Relaxed crystal structures

MgHf(SO4)3 (R3c), relaxed in r2SCAN:
{"group": "R3c", "cell": {"a": 8.717, "c": 22.46}, "sites": [["Mg", "6a", 0, 0, -0.0011], ["Hf", "6a", 0, 0, 0.2108], ["S", "18b", 0.0083, 0.2911, 0.1027], ["O", "18b", 0.0287, 0.206, 0.7625], ["O", "18b", 0.031, 0.2067, 0.0508], ["O", "18b", 0.1567, 0.4627, 0.8233], ["O", "18b", 0.1581, 0.4649, 0.1128]]}

Mg2OS (Pmmn), relaxed in r2SCAN:
{"group": "Pmmn", "origin": 2, "cell": {"a": 3.526, "b": 3.994, "c": 7.872}, "sites": [["Mg", "2a", 0.25, 0.25, 0.1596], ["Mg", "2b", 0.25, 0.75, 0.4419], ["O", "2a", 0.25, 0.25, 0.4185], ["S", "2a", 0.25, 0.25, 0.8363]]}

Mg2O(SO4) (C2/m), relaxed in r2SCAN:
{"group": "C2/m", "cell": {"a": 9.616, "b": 6.316, "c": 7.85, "beta": 122.18}, "sites": [["Mg", "4e", 0.25, 0.25, 0], ["Mg", "4i", 0.0714, 0, 0.2095], ["S", "4i", 0.3839, 0, 0.7054], ["O", "4i", 0.1578, 0, 0.0384], ["O", "4i", 0.2666, 0, 0.4891], ["O", "4i", 0.2977, 0, 0.8158], ["O", "8j", -0.0089, 0.3095, 0.7639]]}

Mg2HfO4 (C2/m), relaxed in r2SCAN:
{"group": "C2/m", "cell": {"a": 10.979, "b": 3.302, "c": 5.133, "beta": 106.39}, "sites": [["Mg", "4i", 0.3538, 0, 0.4777], ["Hf", "2a", 0, 0, 0], ["O", "4i", 0.1628, 0, 0.3217], ["O", "4i", 0.4478, 0, 0.2057]]}

MgO (Fm-3m), relaxed in r2SCAN0:
{"group": "Fm-3m", "cell": {"a": 4.175}, "sites": [["Mg", "4a", 0, 0, 0], ["O", "4b", 0.5, 0.5, 0.5]]}

MgSO3 (R-3), relaxed in r2SCAN:
{"group": "R-3", "cell": {"a": 12.589, "c": 7.743}, "sites": [["Mg", "18f", 0.0439, 0.2721, 0.0852], ["S", "18f", 0.0129, 0.1687, 0.6961], ["O", "18f", 0.0163, 0.7341, 0.3721], ["O", "18f", 0.0402, 0.8551, 0.1191], ["O", "18f", 0.0891, 0.8469, 0.7259]]}
